Relaxed surfaces of PtPd2B (Pnma)

Miller indices refer to the conventional cell with roughly a = 5.5 Å, b = 7.7 Å, c = 4.9 Å. A slab's termination, or an adsorbate's site, needn't be the most stable one. Unless it was free, the lattice is the bulk crystal's, which may come from another functional.

A (031) slab with S added as an adsorbate (B32Pd64Pt32S), relaxed in r2SCAN with the first 64 atoms held:
129
Lattice="10.8946 0 0 0 16.6477 0 0 0 22.4479" pbc="T T F"
B 0.672 0.686 6.343
B 6.119 0.686 6.343
Pd 1.05 5.245 6.342
Pd 6.497 5.245 6.342
B 2.052 9.01 6.343
B 7.499 9.01 6.343
Pd 1.674 13.569 6.342
Pd 7.121 13.569 6.342
Pt 0.204 8.106 6.447
Pt 5.651 8.106 6.447
Pt 2.52 16.43 6.447
Pt 7.967 16.43 6.447
Pd 1.68 2.497 6.468
Pd 7.127 2.497 6.468
Pd 1.044 10.821 6.468
Pd 6.491 10.821 6.468
Pd 4.423 1.74 6.73
Pd 9.871 1.74 6.73
Pd 3.756 4.46 6.687
Pd 9.203 4.46 6.687
Pd 3.748 10.063 6.73
Pd 9.195 10.063 6.73
Pd 4.415 12.784 6.687
Pd 9.863 12.784 6.687
Pt 2.963 7.207 6.779
Pt 8.41 7.207 6.779
Pt 5.208 15.531 6.779
Pt 10.656 15.531 6.779
B 4.838 6.307 7.182
B 10.286 6.307 7.182
B 3.333 14.631 7.182
B 8.78 14.631 7.182
B 2.112 4.646 8.104
B 7.559 4.646 8.104
B 0.612 12.97 8.104
B 6.059 12.97 8.104
Pd 0.927 0.86 8.606
Pd 6.374 0.86 8.606
Pt 0.206 3.732 8.581
Pt 5.653 3.732 8.581
Pd 1.797 9.183 8.606
Pd 7.244 9.183 8.606
Pt 2.518 12.056 8.581
Pt 7.965 12.056 8.581
Pd 0.972 6.45 8.777
Pd 6.42 6.45 8.777
Pd 1.751 14.774 8.777
Pd 7.199 14.774 8.777
Pd 3.694 0.192 8.947
Pd 9.141 0.192 8.947
Pd 4.477 8.515 8.947
Pd 9.924 8.515 8.947
Pt 2.92 2.898 9.017
Pt 8.368 2.898 9.017
Pt 5.251 11.222 9.017
Pt 10.698 11.222 9.017
Pd 3.701 5.805 9.065
Pd 9.149 5.805 9.065
Pd 4.47 14.129 9.065
Pd 9.917 14.129 9.065
B 4.81 2.062 9.561
B 10.257 2.062 9.561
B 3.361 10.386 9.561
B 8.809 10.386 9.561
B 2.091 0.228 10.393
B 7.539 0.225 10.394
B 0.632 8.549 10.387
B 6.078 8.546 10.394
Pd 1.766 4.813 10.908
Pd 7.2 4.808 10.887
Pt 2.513 7.684 10.921
Pt 7.97 7.71 10.93
Pd 0.982 13.122 10.867
Pd 6.42 13.128 10.886
Pt 0.204 16.033 10.927
Pt 5.652 16.031 10.932
Pd 0.974 2.107 10.993
Pd 6.427 2.093 10.999
Pd 1.733 10.363 11.048
Pd 7.197 10.42 10.993
Pd 4.49 4.157 11.171
Pd 9.913 4.155 11.194
Pd 3.686 12.47 11.168
Pd 9.143 12.476 11.173
Pd 3.66 1.422 11.34
Pd 9.105 1.418 11.344
Pt 10.672 6.856 11.304
Pd 4.506 9.741 11.341
Pt 5.252 6.869 11.379
Pd 9.959 9.728 11.366
Pt 2.938 15.196 11.361
Pt 8.382 15.196 11.367
B 10.286 14.284 11.843
B 3.354 5.982 11.878
B 8.786 5.989 11.898
B 4.839 14.289 11.851
B 0.611 4.239 12.712
B 6.072 4.292 12.774
B 2.13 12.625 12.755
B 7.551 12.632 12.769
Pt 0.236 11.754 13.141
Pd 1.713 0.535 13.203
Pd 7.156 0.542 13.22
Pt 2.501 3.379 13.167
Pt 7.964 3.41 13.166
Pd 6.465 8.847 13.193
Pt 5.667 11.73 13.166
Pd 1.035 14.472 13.25
Pd 1.643 6.102 13.32
Pd 7.159 6.131 13.277
Pd 6.483 14.473 13.271
Pt 5.263 2.491 13.501
Pt 10.705 2.466 13.515
Pd 3.76 8.105 13.468
Pd 0.995 8.923 13.509
Pt 2.932 10.835 13.516
Pt 8.323 10.822 13.498
Pd 4.413 16.427 13.484
Pd 9.857 16.417 13.483
B 3.41 1.589 13.614
B 8.849 1.593 13.606
Pd 4.407 5.347 13.615
Pd 9.247 8.082 13.581
B 4.773 9.916 13.592
B 10.17 10 13.582
Pd 3.776 13.696 13.607
Pd 9.216 13.686 13.609
Pd 9.905 5.326 13.684
S 0.117 7.124 14.846

A (031) slab with S added as an adsorbate (B32Pd64Pt32S), relaxed in r2SCAN with the first 64 atoms held:
129
Lattice="10.8946 0 0 0 16.6477 0 0 0 22.4479" pbc="T T F"
B 0.672 0.686 6.343
B 6.119 0.686 6.343
Pd 1.05 5.245 6.342
Pd 6.497 5.245 6.342
B 2.052 9.01 6.343
B 7.499 9.01 6.343
Pd 1.674 13.569 6.342
Pd 7.121 13.569 6.342
Pt 0.204 8.106 6.447
Pt 5.651 8.106 6.447
Pt 2.52 16.43 6.447
Pt 7.967 16.43 6.447
Pd 1.68 2.497 6.468
Pd 7.127 2.497 6.468
Pd 1.044 10.821 6.468
Pd 6.491 10.821 6.468
Pd 4.423 1.74 6.73
Pd 9.871 1.74 6.73
Pd 3.756 4.46 6.687
Pd 9.203 4.46 6.687
Pd 3.748 10.063 6.73
Pd 9.195 10.063 6.73
Pd 4.415 12.784 6.687
Pd 9.863 12.784 6.687
Pt 2.963 7.207 6.779
Pt 8.41 7.207 6.779
Pt 5.208 15.531 6.779
Pt 10.656 15.531 6.779
B 4.838 6.307 7.182
B 10.286 6.307 7.182
B 3.333 14.631 7.182
B 8.78 14.631 7.182
B 2.112 4.646 8.104
B 7.559 4.646 8.104
B 0.612 12.97 8.104
B 6.059 12.97 8.104
Pd 0.927 0.86 8.606
Pd 6.374 0.86 8.606
Pt 0.206 3.732 8.581
Pt 5.653 3.732 8.581
Pd 1.797 9.183 8.606
Pd 7.244 9.183 8.606
Pt 2.518 12.056 8.581
Pt 7.965 12.056 8.581
Pd 0.972 6.45 8.777
Pd 6.42 6.45 8.777
Pd 1.751 14.774 8.777
Pd 7.199 14.774 8.777
Pd 3.694 0.192 8.947
Pd 9.141 0.192 8.947
Pd 4.477 8.515 8.947
Pd 9.924 8.515 8.947
Pt 2.92 2.898 9.017
Pt 8.368 2.898 9.017
Pt 5.251 11.222 9.017
Pt 10.698 11.222 9.017
Pd 3.701 5.805 9.065
Pd 9.149 5.805 9.065
Pd 4.47 14.129 9.065
Pd 9.917 14.129 9.065
B 4.81 2.062 9.561
B 10.257 2.062 9.561
B 3.361 10.386 9.561
B 8.809 10.386 9.561
B 2.088 0.215 10.386
B 7.534 0.212 10.385
B 6.068 8.545 10.387
B 0.615 8.553 10.407
Pd 1.745 4.791 10.876
Pd 7.203 4.802 10.896
Pt 2.506 7.723 10.943
Pt 7.958 7.699 10.929
Pd 0.981 13.132 10.865
Pd 6.421 13.125 10.887
Pt 0.201 16.025 10.936
Pt 5.646 16.026 10.935
Pd 0.967 2.083 11.002
Pd 6.417 2.088 11.001
Pd 1.723 10.434 10.987
Pd 7.194 10.406 10.996
Pd 4.481 4.145 11.166
Pd 9.917 4.142 11.181
Pd 3.691 12.471 11.174
Pd 9.134 12.478 11.17
Pd 3.648 1.412 11.346
Pd 9.095 1.413 11.345
Pd 4.505 9.746 11.34
Pd 9.937 9.758 11.347
Pt 5.231 6.869 11.367
Pt 10.673 6.852 11.356
Pt 2.933 15.192 11.372
Pt 8.375 15.194 11.378
B 3.326 5.955 11.827
B 10.271 14.28 11.838
B 8.768 5.986 11.901
B 4.833 14.282 11.859
B 0.595 4.268 12.759
B 6.044 4.284 12.771
B 2.103 12.611 12.755
B 7.559 12.609 12.784
Pt 0.211 11.716 13.129
Pd 1.694 0.522 13.219
Pd 7.14 0.528 13.217
Pt 2.474 3.372 13.164
Pt 7.918 3.376 13.179
Pd 1.046 8.78 13.171
Pd 6.445 8.862 13.229
Pt 5.683 11.703 13.163
Pd 1.689 6.093 13.264
Pd 7.101 6.116 13.287
Pd 1.019 14.451 13.252
Pd 6.47 14.452 13.272
Pd 9.139 8.04 13.44
Pt 5.233 2.481 13.5
Pt 10.683 2.473 13.507
Pd 3.767 8.088 13.488
Pt 2.902 10.806 13.494
Pt 8.37 10.806 13.489
Pd 4.4 16.409 13.492
Pd 9.843 16.416 13.493
B 3.389 1.572 13.61
B 8.836 1.577 13.619
Pd 4.377 5.341 13.601
Pd 9.839 5.327 13.626
B 4.754 9.907 13.622
Pd 3.76 13.66 13.615
Pd 9.21 13.673 13.617
B 10.26 10.077 14.027
S 10.609 8.716 15.144
